Relaxed structures: amorphous SiO2/HfO2 with an oxide layer of 50% Li and 50% Tc

Each slab has the added oxide between SiO2 below and HfO2 above. Learned potentials melted, quenched and relaxed it. DFT then relaxed only its middle, for up to 12 steps.

A slab (Hf24Li4O112Si24Tc4), relaxed in r2SCAN:
168
Lattice="10.5 0 0 0 10.5 0 0 0 30" pbc="T T F"
O 3.967 4.629 5.144
O 3.258 1.998 5.379
O 1.226 3.705 5.435
O 4.621 7.228 5.477
Si 2.859 3.557 5.739
O 6.643 5.344 5.807
Si 5.016 5.669 5.891
O 6.356 9.007 6.141
O 9.648 1.973 6.207
O 9.304 4.615 6.187
O 8.404 7.239 6.245
O 3.869 9.921 6.196
Si 10.417 3.417 6.418
Si 4.815 8.59 6.411
O 8.76 9.915 6.368
Si 3.644 0.997 6.626
Si 8.084 5.656 6.572
Si 7.81 8.662 6.773
Si 8.967 0.831 7.156
O 5.014 1.647 7.215
O 2.965 3.715 7.35
O 4.716 5.544 7.469
O 7.546 1.38 7.714
O 2.458 1.23 7.768
O 0.539 3.223 7.936
O 4.599 8.04 7.94
O 2.336 6.853 8.124
O 8.011 5.58 8.2
Si 2.073 2.758 8.303
Si 6.07 1.26 8.361
Si 3.93 6.607 8.366
O 7.625 8.585 8.406
O 9.85 0.458 8.45
O 5.637 10.237 8.73
O 10.43 6.488 8.924
O 0.984 8.976 9.016
Si 1.245 7.384 9.204
Si 9.052 5.803 9.418
Si 6.558 9.14 9.495
Si 0.11 10.196 9.637
O 5.977 2.185 9.677
O 2.481 3.074 9.822
O 4.066 6.024 9.861
O 9.315 4.362 10.119
O 5.806 7.987 10.343
O 0.868 0.912 10.418
O 8.451 6.789 10.543
O 7.242 10.067 10.635
O 1.872 7.163 10.707
O 9.731 9.52 10.816
Si 3.168 6.292 11.185
Si 5.963 2.553 11.253
Si 2.896 3.334 11.37
O 4.487 3.131 11.584
O 7.246 3.502 11.552
Si 8.833 3.87 11.593
O 2.629 4.886 11.775
Si 0.56 1.551 11.887
O 9.78 2.581 11.963
Si 5.628 7.75 11.955
Si 8.442 6.707 12.162
O 4.173 7.068 12.207
Si 6.79 10.344 12.168
O 6.117 1.29 12.255
O 1.924 2.359 12.268
Si 9.552 9.557 12.432
O 6.866 6.878 12.54
O 8.966 5.204 12.559
O 5.712 9.227 12.635
O 9.38 7.931 12.752
O 0.239 0.212 12.86
O 8.193 10.268 12.969
O 6.136 3.865 14.765
Li 0.87 0.046 14.915
O 3.691 2.637 14.956
O 10.351 3.715 14.961
O 7.383 8.202 15.015
O 9.948 9.293 15.003
O 2.839 9.167 15.079
Tc 5.138 2.958 15.773
Tc 8.796 8.37 15.901
O 5.928 1.489 16.187
O 0.188 1.382 16.269
O 3.017 6.718 16.347
O 9.441 6.82 16.254
Tc 10.395 3.055 16.496
Tc 3.015 8.414 16.588
O 8.854 3.393 17.228
O 4.753 3.869 17.248
O 1.261 3.826 17.316
Li 3.088 4.999 17.262
O 4.51 8.947 17.277
O 1.555 8.903 17.406
O 8.413 9.201 17.367
Li 6.764 1.047 17.824
Li 10.203 6.368 17.916
O 3.132 5.002 19.142
O 6.681 2.431 19.162
O 6.695 4.936 19.222
O 10.145 5.009 19.181
O 3.149 7.729 19.244
O 10.137 7.683 19.23
O 6.634 10.26 19.162
O 3.154 2.521 19.31
O 10.218 2.487 19.29
O 6.658 7.764 19.313
O 3.148 10.222 19.293
O 10.162 10.189 19.296
Hf 4.916 3.803 19.518
Hf 8.415 3.792 19.549
Hf 1.425 3.766 19.606
Hf 4.901 9.044 19.58
Hf 1.403 9.089 19.621
Hf 8.394 9.053 19.594
Hf 3.153 6.39 20.741
Hf 6.661 6.366 20.748
Hf 3.169 1.137 20.774
Hf 6.646 1.147 20.771
Hf 10.162 1.123 20.775
Hf 10.152 6.38 20.794
O 4.889 5.26 20.949
O 4.934 0.004 21.024
O 8.37 0.015 21.017
O 8.424 5.246 21.007
O 1.409 5.253 21.004
O 1.412 0.03 21.069
O 1.414 2.538 21.243
O 4.963 2.556 21.185
O 8.388 2.554 21.187
O 1.395 7.789 21.214
O 4.88 7.785 21.211
O 8.437 7.783 21.223
O 3.163 1.394 22.903
O 6.66 1.396 22.901
O 10.159 1.394 22.898
O 3.163 6.644 22.901
O 6.656 6.645 22.903
O 10.161 6.643 22.898
O 3.164 3.921 23.094
O 6.658 3.922 23.095
O 10.163 3.919 23.093
O 3.164 9.171 23.094
O 6.659 9.173 23.093
O 10.161 9.171 23.093
Hf 1.413 2.805 23.381
Hf 4.911 2.804 23.385
Hf 8.41 2.806 23.383
Hf 1.411 8.057 23.38
Hf 4.912 8.054 23.384
Hf 8.41 8.057 23.382
Hf 3.164 0.14 24.485
Hf 6.662 0.142 24.485
Hf 10.162 0.144 24.483
Hf 3.163 5.391 24.485
Hf 6.66 5.39 24.487
Hf 10.162 5.391 24.482
O 1.407 1.437 24.855
O 4.915 1.435 24.861
O 8.413 1.435 24.858
O 1.414 4.243 24.908
O 4.91 4.241 24.916
O 8.411 4.241 24.909
O 1.409 6.685 24.852
O 4.911 6.684 24.859
O 8.413 6.682 24.852
O 1.414 9.495 24.906
O 4.912 9.492 24.912
O 8.41 9.493 24.909

A slab (Hf24Li4O112Si24Tc4), relaxed in r2SCAN:
168
Lattice="10.5 0 0 0 10.5 0 0 0 30" pbc="T T F"
O 2.502 4.258 5.104
O 5.231 5.897 5.326
O 10.445 3.09 5.522
Si 3.899 4.96 5.753
O 7.493 2.953 5.948
O 7.966 6.501 5.983
Si 1.437 3.488 6.117
O 4.702 3.563 6.081
Si 9.06 3.06 6.463
Si 6.396 6.218 6.47
O 0.376 6.528 6.496
O 3.147 6.063 6.726
O 2.119 2.193 6.781
Si 6.14 3.351 6.83
Si 9.309 6.097 6.866
O 9.16 4.525 7.107
O 5.918 7.503 7.326
O 6.425 4.864 7.407
Si 1.668 5.991 7.416
O 9.197 1.808 7.496
O 1.319 4.409 7.477
O 5.834 2.175 7.9
O 3.481 0.656 8.146
O 5.696 10.062 8.064
Si 2.323 1.757 8.334
O 9.209 6.753 8.314
Si 6.169 8.598 8.485
Si 5.029 0.92 8.564
O 7.749 8.847 8.677
O 0.892 1.212 8.855
O 1.892 6.64 8.896
Si 9.854 1.72 8.979
O 3.006 2.809 9.356
Si 8.678 7.754 9.402
O 9.686 3.141 9.77
O 9.144 0.577 9.855
O 5.325 8.412 9.876
O 5.102 0.622 10.215
O 9.868 8.536 10.158
O 7.698 6.874 10.306
Si 1.797 6.092 10.423
O 3.018 5.059 10.61
O 0.451 5.245 10.69
Si 3.298 3.492 10.802
Si 5.009 9.631 10.932
Si 9.56 9.944 10.924
Si 9.898 4.079 11.103
O 4.801 3.286 11.338
O 1.916 7.339 11.432
Li 2.267 0.658 11.53
O 3.435 9.532 11.452
O 8.634 4.884 11.699
Si 7.567 6.106 11.711
O 2.338 2.677 11.835
O 6.132 5.434 11.831
O 0.358 10.388 11.783
O 8.363 9.708 11.93
O 5.917 9.374 12.231
O 10.382 3.091 12.289
Si 2.74 8.349 12.395
Si 5.318 4.25 12.562
O 7.683 7.292 12.811
Si 7.342 8.895 12.882
Si 1.249 2.741 13.095
O 3.96 4.944 13.14
O 3.922 7.57 13.145
O 1.765 9.102 13.434
Si 0.622 10.269 13.449
O 1.381 1.203 13.615
O 6.073 3.553 13.778
Si 3.859 6.249 14.093
O 1.493 3.723 14.288
O 7.435 9.317 14.404
O 9.926 10.066 14.428
O 2.501 6.267 14.923
O 8.048 1.457 15.109
O 5.174 6.101 15.101
Tc 8.314 10.434 15.729
Hf 5.792 3.828 15.763
O 3.717 3.863 15.96
Hf 1.865 4.692 15.996
O 4.444 8.369 15.963
O 9.323 8.039 16.212
O 1.448 8.933 16.334
O 10.332 4.109 16.36
O 7.788 3.695 16.457
O 5.44 2.179 16.692
O 6.979 10.13 16.686
Tc 4.888 6.999 16.884
Li 3.263 9.665 16.953
O 9.497 0.173 17.073
O 0.879 6.351 17.093
Tc 0.275 7.971 17.083
O 5.844 5.267 17.305
O 2.474 0.92 17.384
Li 0.617 1.287 17.434
Hf 3.706 2.457 17.608
Tc 9.071 4.097 17.598
O 3.44 6.375 17.572
O 2.072 3.932 17.919
O 8.992 5.706 18.052
O 5.893 7.644 18.06
O 10.009 3.115 18.728
O 0.053 8.557 18.703
O 3.536 9.024 18.875
O 7.486 3.658 19.018
O 4.26 1.151 19.185
O 4.306 3.713 19.2
O 7.567 9.613 19.226
O 0.612 0.844 19.313
Hf 6.082 5.131 19.425
Hf 2.503 0.164 19.518
Hf 2.682 5.204 19.513
Hf 9.398 10.207 19.561
Li 5.816 10.456 19.618
O 4.447 6.143 20.106
O 7.346 6.438 20.085
O 2.026 6.905 20.09
Hf 3.617 8.007 20.611
O 9.134 1.34 20.701
Hf 7.389 8.245 20.744
Hf 4.418 2.409 20.813
Hf 0.472 2.576 20.755
Hf 7.675 2.702 20.813
O 6.117 1.41 20.879
O 2.431 1.707 20.873
O 1.94 4.143 21.001
O 5.589 8.976 21.098
O 9.371 3.84 21.247
O 5.894 3.998 21.183
O 9.208 9.119 21.168
O 2.398 9.504 21.192
O 0.508 2.803 22.853
O 4.005 2.803 22.854
O 7.507 2.805 22.852
O 0.509 8.053 22.855
O 4.006 8.053 22.856
O 7.51 8.054 22.855
O 0.512 0.079 23.049
O 4.011 0.079 23.049
O 7.512 0.08 23.047
O 0.513 5.33 23.05
O 4.012 5.329 23.049
O 7.513 5.332 23.047
Hf 2.262 4.215 23.339
Hf 5.762 4.216 23.337
Hf 9.262 4.217 23.337
Hf 2.261 9.465 23.341
Hf 5.761 9.467 23.338
Hf 9.261 9.466 23.34
Hf 0.512 1.552 24.437
Hf 4.012 1.552 24.438
Hf 7.513 1.553 24.436
Hf 0.514 6.801 24.44
Hf 4.014 6.8 24.44
Hf 7.513 6.801 24.439
O 2.258 2.845 24.812
O 5.759 2.846 24.808
O 9.259 2.846 24.809
O 2.259 8.095 24.815
O 5.76 8.096 24.811
O 9.262 8.096 24.813
O 2.263 0.404 24.863
O 5.763 0.405 24.862
O 9.262 0.404 24.863
O 2.265 5.653 24.864
O 5.764 5.654 24.863
O 9.263 5.655 24.863

A slab (Hf24Li4O112Si24Tc4), relaxed in r2SCAN:
168
Lattice="10.5 0 0 0 10.5 0 0 0 30" pbc="T T F"
O 4.016 4.548 5.304
O 1.372 5.433 5.423
O 9.2 5.596 5.376
O 5.059 8.904 5.384
O 6.581 5.103 5.51
O 3.246 7.139 5.483
O 7.426 7.683 5.549
O 7.062 10.428 5.622
O 5.934 2.507 5.667
O 8.515 2.015 5.771
O 2.529 9.743 5.762
O 0.161 3.307 5.943
Si 2.9 5.617 5.891
Si 5.436 4.038 5.975
Si 7.759 6.128 5.958
O 0.315 0.647 6.073
Si 0.003 4.905 6.097
Si 3.629 8.592 6.055
Si 6.535 8.962 6.051
Si 7.073 1.446 6.201
Si 9.963 1.967 6.473
Si 1.467 10.311 6.846
O 2.956 5.472 7.516
O 5.168 4.098 7.59
O 7.894 6.068 7.569
O 0.84 8.974 7.565
O 10.377 5.223 7.696
O 3.792 8.636 7.691
O 6.391 8.9 7.689
O 7.075 1.338 7.82
O 2.117 0.875 7.92
O 5.305 6.587 8.05
O 9.82 1.981 8.093
Si 4.356 5.309 8.315
O 4.625 1.343 8.399
Si 5.158 8.145 8.432
Si 9.157 5.873 8.549
O 9.659 7.347 9.023
Si 0.073 8.676 8.969
Si 3.184 1.163 9.119
Si 6.098 1.599 9.064
O 9.704 10.025 9.193
Si 9.824 1.114 9.44
O 6.507 3.045 9.703
O 8.645 4.861 9.72
O 4.047 5.268 9.885
O 5.069 8.3 10.018
O 3.193 2.48 10.1
O 3.03 10.414 10.137
O 1.143 8.539 10.164
O 6.139 0.505 10.263
O 0.616 1.56 10.325
O 8.58 1.438 10.401
Si 7.435 4.116 10.521
O 6.403 5.221 11.035
Si 2.091 9.469 11.069
Si 4.818 5.303 11.318
Si 4.657 8.242 11.591
Si 3.519 2.593 11.703
Si 5.854 0.462 11.854
Si 0.836 1.394 11.942
O 8.025 3.416 11.872
O 3.105 8.546 11.872
Si 8.451 1.863 11.957
O 4.14 4.045 12.098
O 4.758 6.713 12.11
O 1.206 10.329 12.122
O 4.631 1.486 12.155
O 5.551 9.424 12.288
O 2.071 2.331 12.425
O 7.25 0.954 12.625
O 9.908 1.714 12.668
O 3.231 10.455 14.25
Li 7.471 0.261 14.788
O 9.52 7.758 14.816
O 0.817 5.776 14.948
O 2.906 7.813 14.869
O 7.014 8.755 15.033
O 5.536 1.148 15.213
O 7.372 6.066 15.193
O 9.136 0.661 15.526
Tc 2.96 9.368 15.504
Tc 8.1 7.615 15.685
O 3.312 5.194 15.801
Li 9.564 2.468 15.978
Tc 1.717 5.311 16.279
O 1.387 9.754 16.3
O 5.435 3.641 16.359
Tc 4.976 1.972 16.592
O 4.245 9.468 16.617
O 1.149 3.681 16.653
O 3.253 1.804 16.883
O 8.366 3.512 16.931
Hf 10.053 10.303 16.944
Hf 6.937 5.022 17.025
O 8.563 8.891 17.08
O 8.318 6.563 17.385
O 5.586 6.453 17.529
O 1.544 6.532 17.565
O 5.853 1.395 17.895
O 10.264 1.537 17.889
Hf 1.654 2.473 18.491
Hf 8.683 2.863 18.826
O 3.002 3.854 18.783
O 6.91 4.053 18.844
O 10.378 9.106 18.833
O 6.671 9.087 18.945
Hf 5.194 7.627 19.034
Hf 8.568 8.006 19.026
O 0.02 3.707 19.097
O 3.315 8.541 19.104
Hf 1.371 7.774 19.415
O 2.211 0.932 19.581
O 8.045 1.232 19.758
O 9.995 6.708 19.751
O 7.155 6.71 19.897
O 4.77 6.043 20.213
O 4.974 0.78 20.449
O 1.835 6.104 20.439
Hf 3.325 4.652 20.547
Hf 3.38 10.126 20.544
Hf 6.732 10.442 20.496
Hf 6.59 4.908 20.589
Hf 0.04 4.974 20.638
Li 10.281 9.959 20.798
O 8.576 4.03 20.871
O 1.585 8.948 21.05
O 8.375 8.955 20.973
O 1.575 3.638 21.128
O 5.061 3.68 21.115
O 5.174 8.771 21.072
Li 6.842 7.858 21.189
O 3.315 4.915 22.711
O 6.817 4.916 22.71
O 10.315 4.915 22.709
O 3.314 10.167 22.722
O 6.817 10.166 22.72
O 10.313 10.166 22.725
O 3.315 2.386 22.909
O 6.812 2.387 22.91
O 10.313 2.388 22.911
O 3.315 7.641 22.915
O 6.813 7.639 22.914
O 10.315 7.64 22.915
Hf 1.565 3.501 23.192
Hf 5.064 3.5 23.194
Hf 8.563 3.502 23.192
Hf 1.565 8.754 23.207
Hf 5.065 8.753 23.204
Hf 8.564 8.754 23.206
Hf 3.314 0.917 24.304
Hf 6.814 0.915 24.303
Hf 10.313 0.919 24.306
Hf 3.314 6.162 24.297
Hf 6.813 6.162 24.297
Hf 10.314 6.161 24.297
O 1.564 2.063 24.721
O 5.062 2.061 24.725
O 8.562 2.063 24.722
O 1.564 4.866 24.667
O 5.065 4.866 24.667
O 8.567 4.867 24.667
O 1.564 7.307 24.726
O 5.063 7.307 24.727
O 8.562 7.307 24.725
O 1.565 10.121 24.682
O 5.068 10.119 24.678
O 8.562 10.12 24.681

A slab (Hf24Li4O112Si24Tc4), relaxed in r2SCAN:
168
Lattice="10.5 0 0 0 10.5 0 0 0 30" pbc="T T F"
O 6.726 3.791 5.129
O 4.233 2.712 5.199
O 1.91 1.123 5.588
O 9.252 4.657 5.625
Si 5.255 3.833 5.814
O 4.84 5.424 5.793
O 0.233 6.815 5.942
O 0.331 9.541 5.964
Si 3.357 1.663 6.115
Si 7.985 3.82 6.157
O 4.16 0.255 6.343
O 8.543 8.26 6.418
O 8.288 2.269 6.475
Si 10.364 5.351 6.58
Si 10.164 8.204 6.577
Si 1.011 0.326 6.69
O 1.026 4.237 6.723
O 6.202 9.382 6.817
O 4.175 7.852 6.949
Si 4.406 6.244 7.158
Si 4.647 9.438 7.196
O 10.489 1.35 7.395
O 2.946 2.609 7.396
O 5.408 3.419 7.411
O 7.623 4.59 7.547
O 3.037 5.492 7.549
Si 7.622 9.087 7.47
Si 8.918 1.454 7.713
Si 2.288 4.052 7.724
O 8.337 10.475 7.807
O 1.908 10.267 7.914
O 9.9 5.67 8.113
O 10.433 8.205 8.191
Si 6.268 4.406 8.4
O 5.475 5.844 8.367
O 4.267 9.809 8.737
O 7.386 8.302 8.856
O 8.599 2.178 9.111
Si 10.288 6.881 9.118
O 1.999 4.04 9.335
Si 2.756 10.172 9.265
O 6.602 3.725 9.839
O 1.1 6.436 9.93
O 2.567 1.02 10.168
O 2.219 8.98 10.238
O 9.187 7.122 10.275
Si 7.975 8.172 10.332
Si 7.674 2.595 10.367
Si 1.97 5.202 10.468
O 3.434 5.826 10.894
O 8.44 9.599 10.936
O 6.923 1.275 10.985
O 6.745 7.62 11.203
O 8.692 3.115 11.521
O 4.402 9.153 11.554
Si 2.016 1.275 11.688
O 0.458 1.707 11.817
Si 2.793 8.996 11.761
Si 7.623 0.115 11.919
O 1.383 4.551 11.867
Si 5.705 8.405 12.153
O 2.916 2.48 12.329
Si 3.635 6.387 12.43
O 2.231 10.347 12.482
Si 9.581 2.208 12.565
O 2.527 7.613 12.576
O 6.556 9.685 12.745
O 8.683 0.864 12.878
O 5.028 7.088 12.863
Si 2.356 3.867 12.996
O 3.453 5.046 13.327
O 9.868 2.993 13.917
O 6.475 4.645 14.294
O 1.919 3.432 14.498
O 6.85 7.559 14.612
O 8.996 5.902 14.718
Tc 7.328 5.995 14.985
O 5.187 2.055 15.543
O 4.164 6.773 15.545
Hf 3.303 2.949 15.944
Hf 10.176 3.353 15.865
O 4.949 9.199 16.172
O 8.255 3.194 16.262
Hf 6.33 3.552 16.396
O 7.356 0.244 16.646
O 2.455 9.087 16.645
O 4.406 4.307 16.656
O 6.977 5.617 16.677
Tc 3.826 7.911 16.719
Hf 5.466 0.504 16.911
O 10.435 1.524 16.859
O 10.357 5.077 16.866
O 1.639 3.4 17.053
Li 9.486 6.765 17.106
O 9.896 8.883 17.096
O 2.196 6.777 17.215
O 3.235 1.352 17.288
Hf 9.109 0.142 17.577
O 7.741 7.638 18.039
O 6.089 2.421 18.07
Hf 1.072 8.425 18.074
Hf 1.405 5.271 18.227
O 4.415 7.564 18.316
Hf 1.602 1.78 18.364
O 0.191 6.816 18.831
O 0.446 10.494 18.854
O 5.392 10.469 18.864
O 10.079 2.914 19.001
O 8.567 5.189 19.167
O 8.159 0.573 19.348
Tc 7.572 6.547 19.335
O 2.221 3.55 19.422
O 5.941 5.896 19.468
Hf 6.404 1.425 19.706
O 2.286 8.893 19.732
O 2.465 6.118 19.875
Li 4.14 9.478 19.913
O 2.26 1.238 20.366
Hf 4.235 6.502 20.489
O 7.752 3.028 20.589
Tc 9.465 2.995 20.587
O 7.906 7.438 20.737
Li 0.863 6.883 20.79
Hf 1.071 10.004 20.76
Hf 3.237 2.92 21.048
O 4.88 1.723 21.092
O 10.136 1.47 21.218
O 10.176 4.47 21.165
O 4.926 8.247 21.203
O 4.383 4.646 21.264
O 10.465 8.493 21.274
Li 6.808 8.937 21.279
O 1.187 3.063 22.891
O 6.437 3.066 22.89
O 1.185 6.553 22.892
O 6.436 6.556 22.892
O 1.183 10.054 22.888
O 6.433 10.059 22.887
O 3.91 3.056 23.091
O 9.158 3.057 23.085
O 3.907 6.554 23.091
O 9.157 6.556 23.088
O 3.905 10.052 23.085
O 9.156 10.057 23.079
Hf 5.019 1.304 23.372
Hf 10.271 1.307 23.371
Hf 5.024 4.806 23.378
Hf 10.274 4.807 23.375
Hf 5.019 8.304 23.374
Hf 10.27 8.306 23.371
Hf 2.435 3.053 24.478
Hf 7.685 3.055 24.475
Hf 2.434 6.551 24.48
Hf 7.685 6.556 24.477
Hf 2.433 10.05 24.475
Hf 7.684 10.056 24.471
O 1.137 1.307 24.844
O 6.388 1.31 24.844
O 1.137 8.303 24.847
O 6.389 8.31 24.846
O 3.577 1.298 24.898
O 8.829 1.304 24.896
O 1.14 4.806 24.853
O 3.583 4.802 24.904
O 6.391 4.809 24.854
O 8.833 4.804 24.898
O 3.578 8.303 24.902
O 8.83 8.309 24.896

A slab (Hf24Li4O112Si24Tc4), relaxed in r2SCAN:
168
Lattice="10.5 0 0 0 10.5 0 0 0 31" pbc="T T F"
O 2.177 1.953 5.486
O 4.917 3.121 5.748
O 10.025 1.533 5.904
O 7.594 2.522 6
O 1.139 9.95 6.006
O 7.888 10.375 6.133
Si 1.027 1.058 6.264
Si 3.613 2.255 6.259
O 4.228 0.771 6.433
Si 8.544 1.323 6.549
O 7.317 7.693 6.53
Si 6.32 3.353 6.585
O 6.665 4.953 6.593
O 0.892 7.412 6.745
O 9.104 5.886 6.866
O 3.289 8.769 6.884
O 0.946 4.78 7.087
Si 1.653 8.799 7.053
Si 7.343 9.203 7.133
Si 7.544 6.204 7.173
Si 0.102 6.146 7.395
Si 4.272 9.977 7.403
O 5.803 9.532 7.525
O 3.107 3.1 7.559
O 1.308 1.248 7.87
O 6.145 2.661 8.064
Si 2.081 4.221 8.094
O 8.712 1.345 8.193
O 8.376 9.32 8.413
O 3.034 5.487 8.45
O 1.35 9.315 8.595
O 3.615 0.023 8.788
O 7.179 6.339 8.752
Si 2.012 0.276 8.981
O 10.498 6.438 8.974
Si 8.544 0.18 9.317
O 1.538 3.626 9.523
O 4.572 7.095 9.497
Si 6.731 2.513 9.617
O 7.152 0.875 9.899
O 8.053 3.483 9.883
Si 6.161 6.891 9.854
Si 3.305 6.144 9.966
O 1.753 1.018 10.371
O 6.546 8.375 10.421
Si 0.235 6.462 10.545
O 1.863 6.62 10.591
O 9.427 10.222 10.58
Li 5.262 0.777 10.686
Si 1.304 2.564 10.729
O 5.558 2.659 10.657
O 6.399 5.788 11.017
O 10.23 2.575 11.059
Si 9.086 3.749 11.132
O 9.952 5.147 11.116
O 10.083 7.746 11.263
O 3.905 5.522 11.355
Si 9.454 9.123 11.805
O 2.208 2.919 12.034
Si 6.439 8.652 12.024
Si 5.274 5.86 12.208
Li 6.117 3.353 12.31
O 5.656 10.067 12.291
O 8.229 3.576 12.489
O 7.986 8.848 12.477
O 5.542 7.461 12.69
O 10.357 9.734 12.968
O 4.28 1.561 13.083
O 6.813 1.733 13.255
Si 2.761 2.054 13.277
O 5.465 4.87 13.406
Si 5.588 0.684 13.508
O 1.842 0.789 13.536
O 9.901 2.249 13.966
Tc 8.278 2.542 14.218
Si 0.839 10.19 14.154
O 1.799 8.901 14.51
O 2.765 2.999 14.636
Li 5.449 5.92 14.929
O 5.595 0.061 14.958
O 4.014 7.448 14.997
O 8.043 3.971 15.085
O 0.092 0.197 15.452
O 7.933 1.348 15.494
Tc 2.751 8.112 15.896
O 5.113 2.637 16.025
Tc 3.574 3.282 16.246
O 3.578 5.03 16.212
O 1.48 6.935 16.215
Li 7.868 4.965 16.649
O 3.082 9.661 16.645
O 6.18 6.044 16.713
Hf 6.499 0.226 16.796
O 8.906 6.531 16.754
O 8.163 9.353 16.803
O 9.772 2.316 17.139
Hf 9.709 0.113 17.236
O 2.606 2.36 17.299
O 5.812 8.939 17.327
O 3.599 7.499 17.598
Hf 7.41 7.569 17.619
O 0.344 9.056 17.675
Hf 0.043 7.164 17.813
Hf 4.684 5.821 17.967
O 5.026 0.835 18.08
O 7.82 0.915 18.321
O 4.305 3.852 18.333
O 7.934 3.865 18.303
Hf 4.2 9.429 18.575
Tc 9.267 2.874 18.744
O 10.412 0.951 19.023
O 1.489 6.572 19.006
O 5.917 6.863 19.115
O 8.884 7.509 19.069
O 10.472 3.957 19.152
O 2.863 0.289 19.306
Hf 3.904 2.11 19.433
O 5.852 9.536 20.078
O 3.602 8.483 20.218
Hf 7.194 0.617 20.316
Hf 1.135 0.458 20.422
O 8.731 2.282 20.423
O 5.562 2.063 20.515
O 2.186 2.326 20.526
Hf 1.999 7.326 20.777
O 0.744 8.959 20.764
O 8.473 9.725 20.83
Hf 5.477 7.664 20.947
Hf 9.179 7.91 21.039
O 3.882 6.293 21.191
O 0.203 6.398 21.282
O 7.358 6.818 21.308
O 3.85 3.827 22.105
O 7.311 3.832 22.145
O 0.415 1.131 22.245
O 0.298 3.728 22.197
O 7.293 1.247 22.33
O 3.805 1.323 22.419
Hf 2.131 2.82 22.578
Hf 5.53 2.777 22.569
Hf 9.037 2.857 22.585
O 2.057 7.234 22.968
O 5.559 7.233 22.962
O 9.071 7.23 22.966
Hf 0.329 5.697 23.166
Hf 3.828 5.7 23.165
Hf 7.333 5.697 23.164
O 2.062 9.805 23.644
O 5.567 9.806 23.632
O 9.062 9.8 23.647
O 2.077 4.711 23.663
O 5.579 4.714 23.661
O 9.077 4.707 23.672
Hf 0.307 0.403 24.192
Hf 3.809 0.406 24.181
Hf 7.31 0.405 24.193
O 2.067 1.741 24.346
O 5.566 1.741 24.349
O 9.068 1.737 24.364
Hf 2.064 8.136 24.773
Hf 5.565 8.142 24.768
Hf 9.068 8.133 24.774
O 0.319 6.882 24.911
O 3.818 6.886 24.905
O 7.318 6.888 24.902
O 0.314 9.323 25.493
O 3.82 9.328 25.484
O 7.307 9.326 25.493
